Relaxed surfaces of CdSnP2 (I-42d)

Miller indices refer to the conventional cell with roughly a = 5.9 Å, c = 11.5 Å. A slab's termination, or an adsorbate's site, needn't be the most stable one. Unless it was free, the lattice is the bulk crystal's, which may come from another functional.

A (110) slab (6 Cd, 12 P and 6 Sn atoms), relaxed in r2SCAN+rVV10:
24
Lattice="7.129 0 0 -2.234 6.77 0 0 0 24.8793" pbc="T T F"
P 2.476 5.984 6.807
P -0.051 2.535 7.137
Sn 6.785 0.104 7.658
Cd 2.243 3.62 7.658
Cd 1.486 6.695 9.111
Sn -1.06 3.36 9.286
P -0.958 5.882 9.266
P 3.707 2.487 9.398
P 2.547 5.838 11.342
P 0.132 2.525 11.365
Cd -2.165 6.732 11.412
Sn 2.524 3.318 11.466
Sn 1.407 6.703 13.413
P 3.664 2.453 13.537
Cd -1.048 3.347 13.467
P -0.985 5.91 13.514
P 2.59 5.872 15.481
P 0.159 2.497 15.614
Sn -2.177 6.745 15.594
Cd 2.603 3.31 15.769
Cd 3.359 0.235 17.221
Sn 5.668 3.489 17.222
P -1.168 5.92 17.742
P 3.593 2.599 18.072

A (110) slab (10 Cd, 20 P and 10 Sn atoms), relaxed in r2SCAN+rVV10 with the first 16 atoms held:
40
Lattice="7.129 0 0 -2.234 6.77 0 0 0 33.2336" pbc="T T F"
Sn 3.565 0 13.484
P 3.601 2.516 13.456
Cd -1.117 3.385 13.484
P -1.047 5.947 13.512
P 2.517 5.947 15.544
Sn 0 0 15.572
P 0.037 2.516 15.601
Cd 2.448 3.385 15.572
P -1.08 5.901 17.633
Cd 3.565 0 17.661
P 3.634 2.562 17.689
Sn -1.117 3.385 17.661
Cd 0 0 19.75
P 0.07 2.562 19.721
Sn 2.448 3.385 19.75
P 2.484 5.901 19.778
P 2.371 6.07 6.826
P -0.141 2.595 7.126
Cd 2.148 3.695 7.631
Sn 6.696 0.166 7.661
Cd 1.406 6.751 9.155
Sn 5.979 3.42 9.277
P -1.046 5.941 9.271
P 3.615 2.552 9.356
Cd 7.115 0.019 11.418
P 0.04 2.583 11.354
Sn 2.428 3.381 11.415
P 2.461 5.904 11.392
P 3.578 2.519 21.841
Cd 5.998 3.404 21.815
Sn 1.311 6.766 21.818
P -1.077 5.968 21.88
P 2.498 5.937 23.878
Sn 7.096 0.035 23.957
P 0.071 2.556 23.963
Cd 2.523 3.366 24.079
Cd 3.264 0.31 25.602
Sn 5.579 3.551 25.573
P -1.258 5.98 26.108
P 3.488 2.685 26.407
